Relaxed surfaces of CTa2Pd2 (P-3m1)

Miller indices refer to the conventional cell with roughly a = 3.1 Å, c = 8.8 Å. A slab's termination, or an adsorbate's site, needn't be the most stable one. Unless it was free, the lattice is the bulk crystal's, which may come from another functional.

A (0001) slab (1 C, 2 Pd and 2 Ta atoms), relaxed in r2SCAN:
5
Lattice="3.0728 0 0 -1.5364 2.6611 0 0 0 21.5658" pbc="T T F"
Pd 0 1.774 7.49
Ta 1.536 0.887 9.536
C 0 0 10.783
Ta 0 1.774 12.03
Pd 1.536 0.887 14.076

A (0001) slab with F added as an adsorbate (4 C, 1 F, 8 Pd and 8 Ta atoms), relaxed in r2SCAN with the first 12 atoms held:
21
Lattice="6.1456 0 0 -3.0728 5.3223 0 0 0 21.5658" pbc="T T F"
Pd 0 1.774 6.24
Pd 3.073 1.774 6.24
Pd -1.536 4.435 6.24
Pd 1.536 4.435 6.24
Ta 1.536 0.887 8.286
Ta 4.609 0.887 8.286
Ta 0 3.548 8.286
Ta 3.073 3.548 8.286
C 0 0 9.533
C 3.073 0 9.533
C -1.536 2.661 9.533
C 1.536 2.661 9.533
Ta 0 1.778 10.768
Ta 3.073 1.774 10.813
Ta -1.533 4.433 10.768
Ta 1.533 4.433 10.768
Pd 1.476 0.852 12.835
Pd 4.67 0.852 12.835
Pd 0 3.548 12.817
Pd 3.073 3.618 12.835
F 0 0 14.417

A (0001) slab with F added as an adsorbate (4 C, 1 F, 8 Pd and 8 Ta atoms), relaxed in r2SCAN with the first 12 atoms held:
21
Lattice="6.1456 0 0 -3.0728 5.3223 0 0 0 21.5658" pbc="T T F"
Pd 0 1.774 6.24
Pd 3.073 1.774 6.24
Pd -1.536 4.435 6.24
Pd 1.536 4.435 6.24
Ta 1.536 0.887 8.286
Ta 4.609 0.887 8.286
Ta 0 3.548 8.286
Ta 3.073 3.548 8.286
C 0 0 9.533
C 3.073 0 9.533
C -1.536 2.661 9.533
C 1.536 2.661 9.533
Ta 0 1.774 10.747
Ta 3.073 1.763 10.79
Ta -1.527 4.441 10.79
Ta 1.527 4.441 10.79
Pd 1.465 0.928 12.828
Pd 4.68 0.928 12.828
Pd 0 3.466 12.828
Pd 3.073 3.548 12.83
F 0 1.774 14.434

A (0001) slab with F added as an adsorbate (4 C, 1 F, 8 Pd and 8 Ta atoms), relaxed in r2SCAN with the first 12 atoms held:
21
Lattice="6.1456 0 0 -3.0728 5.3223 0 0 0 21.5658" pbc="T T F"
Pd 0 1.774 6.24
Pd 3.073 1.774 6.24
Pd -1.536 4.435 6.24
Pd 1.536 4.435 6.24
Ta 1.536 0.887 8.286
Ta 4.609 0.887 8.286
Ta 0 3.548 8.286
Ta 3.073 3.548 8.286
C 0 0 9.533
C 3.073 0 9.533
C -1.536 2.661 9.533
C 1.536 2.661 9.533
Ta 0.006 1.771 10.779
Ta 3.067 1.771 10.779
Ta -1.536 4.442 10.779
Ta 1.536 4.435 10.774
Pd 1.536 0.887 12.822
Pd 4.609 0.895 12.842
Pd -0.007 3.544 12.842
Pd 3.08 3.544 12.842
F 1.536 0.887 14.804
